Relaxed surfaces of MnFeSi (P3m1)

Miller indices refer to the conventional cell with roughly a = 3.9 Å, c = 4.8 Å. A slab's termination, or an adsorbate's site, needn't be the most stable one. Unless it was free, the lattice is the bulk crystal's, which may come from another functional.

A (11-20) slab (10 Fe, 10 Mn and 10 Si atoms, net moment 7.2 μB), relaxed in RPBE:
30
Lattice="4.8727 0 0 0 6.8576 0 0 0 22.1985" pbc="T T F"
Mn 1.051 1.054 6.95
Mn 4.805 3.419 7.042
Si 1.381 5.493 6.961
Si 3.471 1.266 7.115
Fe 3.845 5.786 7.08
Fe 2.403 3.39 7.308
Mn 0.002 0.022 9.016
Fe 2.435 0.014 9.106
Mn 0.78 4.564 9.093
Si 3.262 4.622 9.141
Si 1.535 2.252 9.168
Fe 3.993 2.338 9.168
Mn 0.779 1.138 11.099
Si 3.26 1.145 11.099
Fe 2.412 3.465 11.099
Mn 4.868 3.47 11.099
Fe 4.012 5.74 11.099
Si 1.557 5.751 11.099
Si 1.535 2.252 13.031
Fe 3.993 2.338 13.031
Fe 2.435 0.014 13.092
Mn 0.78 4.564 13.105
Si 3.262 4.622 13.058
Mn 0.002 0.022 13.182
Fe 2.403 3.39 14.891
Si 3.471 1.266 15.084
Fe 3.845 5.786 15.119
Mn 1.051 1.054 15.249
Mn 4.805 3.419 15.156
Si 1.381 5.493 15.238

A (11-20) slab with C added as an adsorbate (1 C, 20 Fe, 20 Mn and 20 Si atoms, net moment 15.4 μB), relaxed in RPBE with the first 36 atoms held:
61
Lattice="4.8727 6.8576 0 -4.8727 6.8576 0 0 0 22.1985" pbc="T T F"
Si -3.491 5.493 5.711
Si 1.381 5.493 5.711
Mn -3.822 7.912 5.7
Mn 1.051 7.912 5.7
Mn -0.068 3.419 5.792
Fe -1.028 5.786 5.83
Fe 3.845 5.786 5.83
Mn -0.068 10.277 5.792
Si -1.402 8.124 5.865
Si 3.471 8.124 5.865
Fe 2.403 3.39 6.058
Fe 2.403 10.247 6.058
Mn 0.002 0.022 7.766
Mn 0.78 4.564 7.843
Mn 0.002 6.88 7.766
Mn 0.78 11.421 7.843
Fe -0.879 2.338 7.918
Si 1.535 2.252 7.918
Si -1.611 4.622 7.891
Si 3.262 4.622 7.891
Fe -2.438 6.872 7.856
Fe 2.435 6.872 7.856
Si 1.535 9.11 7.918
Fe -0.879 9.196 7.918
Mn 0.779 1.138 9.849
Fe -2.46 3.465 9.849
Mn -0.005 3.47 9.849
Fe 2.412 3.465 9.849
Fe -0.861 5.74 9.849
Fe 4.012 5.74 9.849
Si -3.316 5.751 9.849
Si 1.557 5.751 9.849
Si -1.613 8.002 9.849
Mn 0.779 7.995 9.849
Si 3.26 8.002 9.849
Mn -0.005 10.328 9.849
Fe -0.853 2.334 11.806
Si 1.553 2.264 11.755
Si -1.617 4.619 11.816
Si 3.259 4.623 11.798
Fe -2.444 6.88 11.839
Fe 2.428 6.876 11.828
Si 1.539 9.118 11.777
Fe -0.87 9.199 11.782
Mn -0.013 0.017 11.911
Mn 0.771 4.572 11.868
Mn 0 6.883 11.917
Mn 0.774 11.429 11.852
Fe 2.369 3.419 13.619
Fe 2.364 10.248 13.635
Si 3.413 8.139 13.831
Mn -0.098 3.434 13.947
Fe -1.001 5.807 13.853
Fe 3.792 5.796 13.859
Mn -3.904 7.945 13.873
Si -1.401 8.226 13.87
Mn -0.097 10.284 13.926
Si -3.616 5.425 14.028
Si 1.375 5.488 14.023
Mn 1.022 7.903 13.977
C -2.477 6.824 14.473

A (11-20) slab with C added as an adsorbate (1 C, 20 Fe, 20 Mn and 20 Si atoms, net moment 14.8 μB), relaxed in RPBE with the first 36 atoms held:
61
Lattice="4.8727 6.8576 0 -4.8727 6.8576 0 0 0 22.1985" pbc="T T F"
Si -3.491 5.493 5.711
Si 1.381 5.493 5.711
Mn -3.822 7.912 5.7
Mn 1.051 7.912 5.7
Mn -0.068 3.419 5.792
Fe -1.028 5.786 5.83
Fe 3.845 5.786 5.83
Mn -0.068 10.277 5.792
Si -1.402 8.124 5.865
Si 3.471 8.124 5.865
Fe 2.403 3.39 6.058
Fe 2.403 10.247 6.058
Mn 0.002 0.022 7.766
Mn 0.78 4.564 7.843
Mn 0.002 6.88 7.766
Mn 0.78 11.421 7.843
Fe -0.879 2.338 7.918
Si 1.535 2.252 7.918
Si -1.611 4.622 7.891
Si 3.262 4.622 7.891
Fe -2.438 6.872 7.856
Fe 2.435 6.872 7.856
Si 1.535 9.11 7.918
Fe -0.879 9.196 7.918
Mn 0.779 1.138 9.849
Fe -2.46 3.465 9.849
Mn -0.005 3.47 9.849
Fe 2.412 3.465 9.849
Fe -0.861 5.74 9.849
Fe 4.012 5.74 9.849
Si -3.316 5.751 9.849
Si 1.557 5.751 9.849
Si -1.613 8.002 9.849
Mn 0.779 7.995 9.849
Si 3.26 8.002 9.849
Mn -0.005 10.328 9.849
Fe -0.898 2.333 11.76
Si 1.514 2.255 11.764
Si -1.576 4.626 11.815
Si 3.248 4.62 11.786
Fe -2.442 6.867 11.846
Si 1.523 9.098 11.78
Fe -0.892 9.2 11.8
Mn 0.011 0.04 11.893
Mn 0.81 4.559 11.869
Mn -0.001 6.887 11.922
Fe 2.434 6.863 11.872
Mn 0.774 11.412 11.882
Fe 2.411 10.228 13.624
Fe -2.454 10.205 13.7
Si -1.372 8.084 13.825
Si 3.485 8.094 13.812
Mn -0.053 3.376 13.897
Fe -0.969 5.758 13.869
Fe 3.939 5.753 13.87
Si -3.395 5.485 13.976
Si 1.431 5.493 13.984
Mn -3.798 7.88 14.044
Mn 1.065 7.897 13.987
Mn -0.049 10.276 14.083
C 3.081 4.522 14.844

A (11-20) slab with C added as an adsorbate (1 C, 20 Fe, 20 Mn and 20 Si atoms, net moment 15.7 μB), relaxed in RPBE with the first 36 atoms held:
61
Lattice="4.8727 6.8576 0 -4.8727 6.8576 0 0 0 22.1985" pbc="T T F"
Si -3.491 5.493 5.711
Si 1.381 5.493 5.711
Mn -3.822 7.912 5.7
Mn 1.051 7.912 5.7
Mn -0.068 3.419 5.792
Fe -1.028 5.786 5.83
Fe 3.845 5.786 5.83
Mn -0.068 10.277 5.792
Si -1.402 8.124 5.865
Si 3.471 8.124 5.865
Fe 2.403 3.39 6.058
Fe 2.403 10.247 6.058
Mn 0.002 0.022 7.766
Mn 0.78 4.564 7.843
Mn 0.002 6.88 7.766
Mn 0.78 11.421 7.843
Fe -0.879 2.338 7.918
Si 1.535 2.252 7.918
Si -1.611 4.622 7.891
Si 3.262 4.622 7.891
Fe -2.438 6.872 7.856
Fe 2.435 6.872 7.856
Si 1.535 9.11 7.918
Fe -0.879 9.196 7.918
Mn 0.779 1.138 9.849
Fe -2.46 3.465 9.849
Mn -0.005 3.47 9.849
Fe 2.412 3.465 9.849
Fe -0.861 5.74 9.849
Fe 4.012 5.74 9.849
Si -3.316 5.751 9.849
Si 1.557 5.751 9.849
Si -1.613 8.002 9.849
Mn 0.779 7.995 9.849
Si 3.26 8.002 9.849
Mn -0.005 10.328 9.849
Fe -0.872 2.342 11.772
Si 1.538 2.257 11.806
Si -1.599 4.619 11.801
Mn 0.784 4.553 11.846
Si 3.24 4.609 11.833
Fe 2.435 6.869 11.832
Si 1.536 9.107 11.773
Fe -0.877 9.191 11.779
Mn 0.012 0.027 11.923
Fe -2.443 6.878 11.851
Mn 0.006 6.871 11.906
Mn 0.771 11.42 11.86
Fe 2.409 10.244 13.634
Si -1.33 8.052 13.781
Si 3.506 8.108 13.78
Fe -2.498 10.143 13.764
Mn -0.105 3.414 13.923
Si 1.433 5.49 13.892
Fe -0.985 5.729 13.855
Fe 3.874 5.778 13.87
Mn -0.049 10.261 13.929
Si -3.462 5.482 13.986
Mn 1.1 7.888 13.989
Mn -3.764 7.868 14.141
C 1.175 2.739 14.983

A (11-20) slab with O added as an adsorbate (20 Fe, 20 Mn, 1 O and 20 Si atoms, net moment 15.1 μB), relaxed in RPBE with the first 36 atoms held:
61
Lattice="4.8727 6.8576 0 -4.8727 6.8576 0 0 0 22.1985" pbc="T T F"
Si -3.491 5.493 5.711
Si 1.381 5.493 5.711
Mn -3.822 7.912 5.7
Mn 1.051 7.912 5.7
Mn -0.068 3.419 5.792
Fe -1.028 5.786 5.83
Fe 3.845 5.786 5.83
Mn -0.068 10.277 5.792
Si -1.402 8.124 5.865
Si 3.471 8.124 5.865
Fe 2.403 3.39 6.058
Fe 2.403 10.247 6.058
Mn 0.002 0.022 7.766
Mn 0.78 4.564 7.843
Mn 0.002 6.88 7.766
Mn 0.78 11.421 7.843
Fe -0.879 2.338 7.918
Si 1.535 2.252 7.918
Si -1.611 4.622 7.891
Si 3.262 4.622 7.891
Fe -2.438 6.872 7.856
Fe 2.435 6.872 7.856
Si 1.535 9.11 7.918
Fe -0.879 9.196 7.918
Mn 0.779 1.138 9.849
Fe -2.46 3.465 9.849
Mn -0.005 3.47 9.849
Fe 2.412 3.465 9.849
Fe -0.861 5.74 9.849
Fe 4.012 5.74 9.849
Si -3.316 5.751 9.849
Si 1.557 5.751 9.849
Si -1.613 8.002 9.849
Mn 0.779 7.995 9.849
Si 3.26 8.002 9.849
Mn -0.005 10.328 9.849
Fe -0.875 2.344 11.773
Si 1.538 2.255 11.785
Si -1.601 4.623 11.806
Mn 0.776 4.555 11.842
Si 3.243 4.607 11.847
Fe -2.446 6.867 11.849
Fe 2.432 6.866 11.829
Si 1.526 9.106 11.78
Fe -0.888 9.201 11.778
Mn 0.01 0.028 11.924
Mn 0.001 6.876 11.913
Mn 0.773 11.424 11.859
Fe 2.406 10.259 13.629
Fe -2.519 10.129 13.715
Si -1.328 8.064 13.781
Si 3.468 8.113 13.76
Si 1.449 5.522 13.87
Fe -0.985 5.749 13.87
Fe 3.869 5.801 13.874
Mn -0.077 10.28 13.918
Mn -0.074 3.432 13.964
Si -3.463 5.53 13.97
Mn 1.088 7.918 14.016
Mn -3.793 7.957 14.09
O 1.172 2.716 15.114

A (11-20) slab with O added as an adsorbate (20 Fe, 20 Mn, 1 O and 20 Si atoms, net moment 15.3 μB), relaxed in RPBE with the first 36 atoms held:
61
Lattice="4.8727 6.8576 0 -4.8727 6.8576 0 0 0 22.1985" pbc="T T F"
Si -3.491 5.493 5.711
Si 1.381 5.493 5.711
Mn -3.822 7.912 5.7
Mn 1.051 7.912 5.7
Mn -0.068 3.419 5.792
Fe -1.028 5.786 5.83
Fe 3.845 5.786 5.83
Mn -0.068 10.277 5.792
Si -1.402 8.124 5.865
Si 3.471 8.124 5.865
Fe 2.403 3.39 6.058
Fe 2.403 10.247 6.058
Mn 0.002 0.022 7.766
Mn 0.78 4.564 7.843
Mn 0.002 6.88 7.766
Mn 0.78 11.421 7.843
Fe -0.879 2.338 7.918
Si 1.535 2.252 7.918
Si -1.611 4.622 7.891
Si 3.262 4.622 7.891
Fe -2.438 6.872 7.856
Fe 2.435 6.872 7.856
Si 1.535 9.11 7.918
Fe -0.879 9.196 7.918
Mn 0.779 1.138 9.849
Fe -2.46 3.465 9.849
Mn -0.005 3.47 9.849
Fe 2.412 3.465 9.849
Fe -0.861 5.74 9.849
Fe 4.012 5.74 9.849
Si -3.316 5.751 9.849
Si 1.557 5.751 9.849
Si -1.613 8.002 9.849
Mn 0.779 7.995 9.849
Si 3.26 8.002 9.849
Mn -0.005 10.328 9.849
Fe -0.861 2.332 11.782
Si 1.553 2.274 11.815
Si -1.596 4.624 11.806
Mn 0.798 4.561 11.836
Si 3.256 4.623 11.772
Fe -2.44 6.884 11.827
Si 1.541 9.121 11.776
Fe -0.874 9.207 11.801
Mn 0.772 11.415 11.845
Mn -0.002 0.014 11.947
Mn -0.001 6.88 11.915
Fe 2.44 6.877 11.871
Fe 2.432 10.245 13.627
Fe 2.476 3.529 13.715
Si -1.433 8.125 13.79
Si 3.458 8.117 13.846
Mn -0.017 3.423 13.889
Si -3.407 5.532 13.895
Si 1.325 5.617 13.857
Fe -1.027 5.797 13.86
Mn 0.022 10.264 13.946
Fe 3.877 5.734 13.964
Mn -3.827 7.926 14.025
Mn 1.007 7.991 13.972
O -1.202 11.004 15.058

A (11-20) slab (20 Fe, 20 Mn and 20 Si atoms, net moment 14.4 μB), relaxed in RPBE with the first 36 atoms held:
60
Lattice="4.8727 6.8576 0 -4.8727 6.8576 0 0 0 22.1985" pbc="T T F"
Si -3.491 5.493 5.711
Si 1.381 5.493 5.711
Mn -3.822 7.912 5.7
Mn 1.051 7.912 5.7
Mn -0.068 3.419 5.792
Fe -1.028 5.786 5.83
Fe 3.845 5.786 5.83
Mn -0.068 10.277 5.792
Si -1.402 8.124 5.865
Si 3.471 8.124 5.865
Fe 2.403 3.39 6.058
Fe 2.403 10.247 6.058
Mn 0.002 0.022 7.766
Mn 0.78 4.564 7.843
Mn 0.002 6.88 7.766
Mn 0.78 11.421 7.843
Fe -0.879 2.338 7.918
Si 1.535 2.252 7.918
Si -1.611 4.622 7.891
Si 3.262 4.622 7.891
Fe -2.438 6.872 7.856
Fe 2.435 6.872 7.856
Si 1.535 9.11 7.918
Fe -0.879 9.196 7.918
Mn 0.779 1.138 9.849
Fe -2.46 3.465 9.849
Mn -0.005 3.47 9.849
Fe 2.412 3.465 9.849
Fe -0.861 5.74 9.849
Fe 4.012 5.74 9.849
Si -3.316 5.751 9.849
Si 1.557 5.751 9.849
Si -1.613 8.002 9.849
Mn 0.779 7.995 9.849
Si 3.26 8.002 9.849
Mn -0.005 10.328 9.849
Fe -0.881 2.337 11.777
Si 1.533 2.254 11.783
Si -1.61 4.621 11.808
Si 3.261 4.62 11.808
Fe -2.436 6.872 11.844
Fe 2.437 6.871 11.843
Si 1.533 9.11 11.783
Fe -0.88 9.194 11.777
Mn 0.005 0.023 11.933
Mn 0.78 4.563 11.854
Mn 0.005 6.881 11.933
Mn 0.781 11.42 11.855
Fe -2.459 10.237 13.643
Fe 2.415 10.238 13.642
Si -1.385 8.118 13.836
Si 3.485 8.118 13.834
Mn -0.057 3.409 13.898
Fe -1.019 5.779 13.866
Fe 3.854 5.78 13.866
Mn -0.057 10.269 13.9
Si -3.48 5.482 13.986
Si 1.393 5.482 13.985
Mn -3.805 7.905 14.009
Mn 1.068 7.903 14.008
